Relaxed structures: ZnCdAt4

Shear strain was applied to ZnCdAt4 between [010] and [001]. The strain is the decrease of the right angle between them, in hundredths of a radian. Indices refer to the conventional cell of the ordered crystal (P2221). Only the atoms relaxed in the strained cells.

ZnCdAt4 (P2221), relaxed in HSE06 (our DFT code):
{"group": "P222_1", "cell": {"a": 6.789, "b": 12.152, "c": 6.749}, "sites": [["At", "2a", 0.2364, 0, 0.5], ["At", "2b", 0.2443, 0.5, 0.5], ["At", "4e", 0.2377, 0.238, 0.0045], ["Cd", "2d", 0.5, 0.3685, 0.25], ["Zn", "2c", 0, 0.1185, 0.25]]}

ZnCdAt4 (P2221), relaxed in PBEsol (our DFT code):
{"group": "P222_1", "cell": {"a": 6.381, "b": 12.148, "c": 6.359}, "sites": [["At", "2a", 0.2592, 0, 0.5], ["At", "2b", 0.2191, 0.5, 0.5], ["At", "4e", 0.2372, 0.2382, 0.9812], ["Cd", "2d", 0.5, 0.3693, 0.25], ["Zn", "2c", 0, 0.1188, 0.25]]}

ZnCdAt4 (P2221), relaxed in r2SCAN+D3(BJ) (our DFT code):
{"group": "P222_1", "cell": {"a": 6.426, "b": 12.253, "c": 6.402}, "sites": [["At", "2a", 0.2575, 0, 0.5], ["At", "2b", 0.221, 0.5, 0.5], ["At", "4e", 0.2372, 0.2379, 0.983], ["Cd", "2d", 0.5, 0.369, 0.25], ["Zn", "2c", 0, 0.1185, 0.25]]}

ZnCdAt4 (P2221), relaxed in LDA (CP2K):
{"group": "P222_1", "cell": {"a": 6.277, "b": 12.092, "c": 6.259}, "sites": [["At", "2a", 0.2649, 0, 0.5], ["At", "2b", 0.2106, 0.5, 0.5], ["At", "4e", 0.2372, 0.2378, 0.9743], ["Cd", "2d", 0.5, 0.3697, 0.25], ["Zn", "2c", 0, 0.119, 0.25]]}

ZnCdAt4 (P2221), +1.8% shear strain between [010] and [001], relaxed in HSE06 (our DFT code):
{"group": "P2", "cell": {"a": 6.757, "b": 6.8, "c": 12.143, "beta": 91.03}, "sites": [["At", "1a", 0, 0.7629, 0], ["At", "1b", 0, 0.7541, 0.5], ["At", "1c", 0.5, 0.2339, 0], ["At", "1d", 0.5, 0.2442, 0.5], ["At", "2e", 0.0059, 0.238, 0.2353], ["At", "2e", 0.4961, 0.7627, 0.2407], ["Cd", "2e", 0.2488, 0.5016, 0.3684], ["Zn", "2e", 0.2517, 0.0002, 0.1185]]}

ZnCdAt4 (P2221), +1.8% shear strain between [010] and [001], relaxed in PBEsol (our DFT code):
{"group": "P2", "cell": {"a": 6.361, "b": 6.381, "c": 12.15, "beta": 91.03}, "sites": [["At", "1a", 0, 0.7398, 0], ["At", "1b", 0, 0.7804, 0.5], ["At", "1c", 0.5, 0.258, 0], ["At", "1d", 0.5, 0.2186, 0.5], ["At", "2e", 0.0173, 0.2368, 0.764], ["At", "2e", 0.4796, 0.7624, 0.7597], ["Cd", "2e", 0.2493, 0.5022, 0.3693], ["Zn", "2e", 0.2521, 0.0002, 0.1188]]}

ZnCdAt4 (P2221), +1.8% shear strain between [010] and [001], relaxed in r2SCAN (our DFT code):
{"group": "P2", "cell": {"a": 6.572, "b": 6.602, "c": 12.252, "beta": 91.03}, "sites": [["At", "1a", 0, 0.7515, 0], ["At", "1b", 0, 0.7675, 0.5], ["At", "1c", 0.5, 0.2461, 0], ["At", "1d", 0.5, 0.2318, 0.5], ["At", "2e", 0.0048, 0.2367, 0.7644], ["At", "2e", 0.4921, 0.7624, 0.7602], ["Cd", "2e", 0.2491, 0.5022, 0.3686], ["Zn", "2e", 0.252, 0.0003, 0.1182]]}

ZnCdAt4 (P2221), +1.8% shear strain between [010] and [001], relaxed in r2SCAN+D3(BJ) (our DFT code):
{"group": "P2", "cell": {"a": 6.401, "b": 6.424, "c": 12.254, "beta": 91.03}, "sites": [["At", "1a", 0, 0.7414, 0], ["At", "1b", 0, 0.7792, 0.5], ["At", "1c", 0.5, 0.2566, 0], ["At", "1d", 0.5, 0.2207, 0.5], ["At", "2e", 0.0152, 0.2361, 0.7636], ["At", "2e", 0.4812, 0.7617, 0.7605], ["Cd", "2e", 0.2492, 0.5028, 0.3691], ["Zn", "2e", 0.2522, 0.0005, 0.1185]]}

ZnCdAt4 (P2221), +1.8% shear strain between [010] and [001], relaxed in LDA (CP2K) (doubtful: it relaxed to a cell whose proportions differ from the given one's by over 8%):
{"group": "P2", "cell": {"a": 6.252, "b": 6.271, "c": 12.101, "beta": 91.03}, "sites": [["At", "1a", 0, 0.7341, 0], ["At", "1b", 0, 0.7897, 0.5], ["At", "1c", 0.5, 0.2645, 0], ["At", "1d", 0.5, 0.21, 0.5], ["At", "2e", 0.0239, 0.2361, 0.764], ["At", "2e", 0.472, 0.7617, 0.7604], ["Cd", "2e", 0.2493, 0.5026, 0.3697], ["Zn", "2e", 0.2527, 0.0004, 0.119]]}

ZnCdAt4 (P2221), +3.6% shear strain between [010] and [001], relaxed in HSE06 (our DFT code):
{"group": "P2", "cell": {"a": 6.758, "b": 6.8, "c": 12.145, "beta": 92.07}, "sites": [["At", "1a", 0, 0.761, 0], ["At", "1b", 0, 0.7532, 0.5], ["At", "1c", 0.5, 0.2324, 0], ["At", "1d", 0.5, 0.2434, 0.5], ["At", "2e", 0.0068, 0.2387, 0.2324], ["At", "2e", 0.4973, 0.7631, 0.2435], ["Cd", "2e", 0.2476, 0.503, 0.3684], ["Zn", "2e", 0.2535, 0.0002, 0.1185]]}

ZnCdAt4 (P2221), +3.6% shear strain between [010] and [001], relaxed in PBEsol (our DFT code):
{"group": "P2", "cell": {"a": 6.362, "b": 6.381, "c": 12.151, "beta": 92.06}, "sites": [["At", "1a", 0, 0.7388, 0], ["At", "1b", 0, 0.7799, 0.5], ["At", "1c", 0.5, 0.2568, 0], ["At", "1d", 0.5, 0.2182, 0.5], ["At", "2e", 0.0158, 0.2362, 0.766], ["At", "2e", 0.478, 0.7619, 0.7577], ["Cd", "2e", 0.2486, 0.5045, 0.3692], ["Zn", "2e", 0.2541, 0.0005, 0.1188]]}

ZnCdAt4 (P2221), +3.6% shear strain between [010] and [001], relaxed in r2SCAN (our DFT code):
{"group": "P2", "cell": {"a": 6.572, "b": 6.602, "c": 12.254, "beta": 92.06}, "sites": [["At", "1a", 0, 0.7505, 0], ["At", "1b", 0, 0.767, 0.5], ["At", "1c", 0.5, 0.2442, 0], ["At", "1d", 0.5, 0.2312, 0.5], ["At", "2e", 0.0033, 0.2362, 0.7665], ["At", "2e", 0.4908, 0.7623, 0.7582], ["Cd", "2e", 0.2482, 0.5045, 0.3686], ["Zn", "2e", 0.2539, 0.0006, 0.1182]]}

ZnCdAt4 (P2221), +3.6% shear strain between [010] and [001], relaxed in r2SCAN+D3(BJ) (our DFT code):
{"group": "P2", "cell": {"a": 6.402, "b": 6.424, "c": 12.256, "beta": 92.06}, "sites": [["At", "1a", 0, 0.7404, 0], ["At", "1b", 0, 0.7789, 0.5], ["At", "1c", 0.5, 0.2557, 0], ["At", "1d", 0.5, 0.2207, 0.5], ["At", "2e", 0.0134, 0.2351, 0.7654], ["At", "2e", 0.4796, 0.7607, 0.7589], ["Cd", "2e", 0.2484, 0.5055, 0.369], ["Zn", "2e", 0.2543, 0.0009, 0.1185]]}

ZnCdAt4 (P2221), +3.6% shear strain between [010] and [001], relaxed in LDA (CP2K) (doubtful: it relaxed to a cell whose proportions differ from the given one's by over 8%):
{"group": "P2", "cell": {"a": 6.253, "b": 6.271, "c": 12.103, "beta": 92.06}, "sites": [["At", "1a", 0, 0.7328, 0], ["At", "1b", 0, 0.7892, 0.5], ["At", "1c", 0.5, 0.263, 0], ["At", "1d", 0.5, 0.2093, 0.5], ["At", "2e", 0.022, 0.2357, 0.7659], ["At", "2e", 0.4703, 0.7614, 0.7581], ["Cd", "2e", 0.2488, 0.505, 0.3698], ["Zn", "2e", 0.2547, 0.0007, 0.1191]]}

ZnCdAt4 (P2221), +5.4% shear strain between [010] and [001], relaxed in HSE06 (our DFT code):
{"group": "P2", "cell": {"a": 6.759, "b": 6.8, "c": 12.148, "beta": 93.1}, "sites": [["At", "1a", 0, 0.7595, 0], ["At", "1b", 0, 0.7525, 0.5], ["At", "1c", 0.5, 0.2308, 0], ["At", "1d", 0.5, 0.2426, 0.5], ["At", "2e", 0.0082, 0.2388, 0.2299], ["At", "2e", 0.498, 0.7633, 0.2461], ["Cd", "2e", 0.2465, 0.5047, 0.3683], ["Zn", "2e", 0.2552, 0.0005, 0.1185]]}

ZnCdAt4 (P2221), +5.4% shear strain between [010] and [001], relaxed in PBEsol (our DFT code):
{"group": "P2", "cell": {"a": 6.363, "b": 6.381, "c": 12.154, "beta": 93.09}, "sites": [["At", "1a", 0, 0.7372, 0], ["At", "1b", 0, 0.7794, 0.5], ["At", "1c", 0.5, 0.2557, 0], ["At", "1d", 0.5, 0.2176, 0.5], ["At", "2e", 0.0136, 0.2358, 0.768], ["At", "2e", 0.4768, 0.7614, 0.7555], ["Cd", "2e", 0.2478, 0.5069, 0.3693], ["Zn", "2e", 0.2562, 0.0009, 0.1187]]}

ZnCdAt4 (P2221), +5.4% shear strain between [010] and [001], relaxed in r2SCAN (our DFT code):
{"group": "P2", "cell": {"a": 6.574, "b": 6.602, "c": 12.256, "beta": 93.09}, "sites": [["At", "1a", 0, 0.7493, 0], ["At", "1b", 0, 0.7666, 0.5], ["At", "1c", 0.5, 0.2431, 0], ["At", "1d", 0.5, 0.231, 0.5], ["At", "2e", 0.0017, 0.2356, 0.7685], ["At", "2e", 0.4894, 0.7617, 0.7562], ["Cd", "2e", 0.2473, 0.5068, 0.3686], ["Zn", "2e", 0.2559, 0.0009, 0.1182]]}

ZnCdAt4 (P2221), +5.4% shear strain between [010] and [001], relaxed in r2SCAN+D3(BJ) (our DFT code):
{"group": "P2", "cell": {"a": 6.403, "b": 6.424, "c": 12.258, "beta": 93.09}, "sites": [["At", "1a", 0, 0.7394, 0], ["At", "1b", 0, 0.7789, 0.5], ["At", "1c", 0.5, 0.2548, 0], ["At", "1d", 0.5, 0.2208, 0.5], ["At", "2e", 0.0114, 0.2339, 0.7668], ["At", "2e", 0.478, 0.7594, 0.7573], ["Cd", "2e", 0.2475, 0.5083, 0.369], ["Zn", "2e", 0.2566, 0.0015, 0.1184]]}

ZnCdAt4 (P2221), +5.4% shear strain between [010] and [001], relaxed in LDA (CP2K) (doubtful: it relaxed to a cell whose proportions differ from the given one's by over 8%):
{"group": "P2", "cell": {"a": 6.254, "b": 6.271, "c": 12.105, "beta": 93.09}, "sites": [["At", "1a", 0, 0.7318, 0], ["At", "1b", 0, 0.789, 0.5], ["At", "1c", 0.5, 0.2623, 0], ["At", "1d", 0.5, 0.2093, 0.5], ["At", "2e", 0.0203, 0.2346, 0.7676], ["At", "2e", 0.4691, 0.7603, 0.7566], ["Cd", "2e", 0.248, 0.5076, 0.3697], ["Zn", "2e", 0.2565, 0.0013, 0.119]]}
